Relaxed structures: Fm-3m Au(111) on R-3m Bi2Te2S(0001)

9 cells of Au(111) on 4 of Bi2Te2S(0001), with [01-1] along [1-210]; the film is strained by −2.3% and −2.3% in the plane and +3.2% along its normal. The learned potential PET-MAD placed the film on the substrate, for up to three pairs of terminations. DFT then relaxed up to 6 Å on each side of the interface, with the rest of the substrate held and the rest of the film rigid, and the same atoms of each slab alone.

The interface (Au45Bi24S12Te24), relaxed in r2SCAN+rVV10:
105
Lattice="8.5184 0 0 -4.2592 7.3771 0 0 0 53.76" pbc="T T F"
Te 0.006 0.003 6.838
Te 4.265 0.003 6.838
Te -2.124 3.692 6.838
Te 2.136 3.692 6.838
Bi 2.135 1.235 8.61
Bi 6.394 1.235 8.61
Bi 0.005 4.924 8.61
Bi 4.264 4.924 8.61
S 0.005 2.462 10.352
S 4.264 2.462 10.352
S -2.125 6.15 10.352
S 2.134 6.15 10.352
Bi 0 0 12.076
Bi 4.259 0 12.076
Bi -2.13 3.689 12.076
Bi 2.13 3.689 12.076
Te 2.13 1.23 13.853
Te 6.389 1.23 13.853
Te 0 4.918 13.853
Te 4.259 4.918 13.853
Te 0 2.459 17.033
Te 4.259 2.459 17.033
Te -2.13 6.148 17.033
Te 2.13 6.148 17.033
Bi 0 0 18.81
Bi 4.259 0 18.81
Bi -2.13 3.689 18.81
Bi 2.13 3.689 18.81
S 2.13 1.23 20.54
S 6.389 1.23 20.54
S 0 4.918 20.54
S 4.259 4.918 20.54
Bi 0 2.459 22.27
Bi 4.259 2.459 22.27
Bi -2.13 6.148 22.27
Bi 2.13 6.148 22.27
Te 0 0 24.047
Te 4.259 0 24.047
Te -2.13 3.689 24.047
Te 2.13 3.689 24.047
Te 2.13 1.23 27.226
Te 6.389 1.23 27.226
Te 0 4.918 27.226
Te 4.259 4.918 27.226
Bi 0 2.459 29.003
Bi 4.259 2.459 29.003
Bi -2.13 6.148 29.003
Bi 2.13 6.148 29.003
S 8.517 0 30.74
S -2.126 3.692 30.734
S 2.122 3.691 30.737
S -0.008 7.376 30.715
Bi 2.138 1.217 32.445
Bi -0.01 4.936 32.44
Bi 6.368 1.221 32.45
Bi 4.258 4.92 32.503
Te -0.012 2.463 34.199
Te 4.248 2.456 34.301
Te -2.138 6.155 34.305
Te 2.113 6.155 34.291
Au -0.127 2.374 37.028
Au 2.717 7.289 37.047
Au 2.712 2.373 37.075
Au 5.558 2.371 37.062
Au -1.542 4.83 37.069
Au 1.298 4.829 37.067
Au 4.141 4.828 37.136
Au -2.968 7.293 37.062
Au -0.126 7.291 37.117
Au -0.065 0.702 39.511
Au 2.773 0.702 39.541
Au 5.623 0.698 39.533
Au -1.479 3.157 39.514
Au 1.355 3.159 39.524
Au -0.057 5.614 39.54
Au 4.201 3.152 39.556
Au -2.895 5.62 39.553
Au 2.778 5.619 39.556
Au 1.454 1.468 41.966
Au 4.293 1.468 41.966
Au 7.133 1.468 41.966
Au 0.034 3.927 41.966
Au 2.873 3.927 41.966
Au 5.713 3.927 41.966
Au -1.386 6.386 41.966
Au 1.454 6.386 41.966
Au 4.293 6.386 41.966
Au 0.039 2.285 44.422
Au 2.878 2.285 44.422
Au 5.718 2.285 44.422
Au -1.381 4.744 44.422
Au 1.459 4.744 44.422
Au 4.298 4.744 44.422
Au -2.801 7.203 44.422
Au 0.039 7.203 44.422
Au 2.878 7.203 44.422
Au 0.039 0.647 46.939
Au 2.878 0.647 46.939
Au 5.718 0.647 46.939
Au -1.381 3.106 46.939
Au 1.458 3.106 46.939
Au 4.298 3.106 46.939
Au -2.801 5.565 46.939
Au 0.039 5.565 46.939
Au 2.878 5.565 46.939

The strained slab of Fm-3m Au(111) alone (Au45), relaxed in r2SCAN+rVV10:
45
Lattice="8.5184 0 0 -4.2592 7.3771 0 0 0 23.04" pbc="T T F"
Au -0.142 2.399 6.609
Au 2.697 2.399 6.609
Au 5.537 2.399 6.609
Au -1.562 4.859 6.609
Au 1.277 4.858 6.609
Au 4.117 4.859 6.609
Au -2.982 7.318 6.609
Au -0.142 7.318 6.609
Au 2.697 7.318 6.609
Au -0.12 0.747 9.079
Au 2.72 0.747 9.079
Au 5.559 0.747 9.079
Au -1.54 3.206 9.079
Au 1.3 3.206 9.079
Au 4.139 3.206 9.079
Au -2.959 5.665 9.079
Au -0.12 5.665 9.079
Au 2.719 5.665 9.079
Au 1.343 1.542 11.524
Au 4.183 1.542 11.524
Au 7.022 1.542 11.524
Au -0.076 4.001 11.524
Au 2.763 4.001 11.524
Au 5.603 4.001 11.524
Au -1.496 6.46 11.524
Au 1.343 6.46 11.524
Au 4.183 6.46 11.524
Au -0.072 2.359 13.979
Au 2.768 2.359 13.979
Au 5.607 2.359 13.979
Au -1.491 4.818 13.979
Au 1.348 4.818 13.979
Au 4.188 4.818 13.979
Au -2.911 7.277 13.979
Au -0.072 7.277 13.979
Au 2.768 7.277 13.979
Au -0.072 0.721 16.497
Au 2.768 0.721 16.497
Au 5.607 0.721 16.497
Au -1.492 3.18 16.497
Au 1.348 3.18 16.497
Au 4.187 3.18 16.497
Au -2.911 5.639 16.497
Au -0.072 5.639 16.497
Au 2.768 5.639 16.497
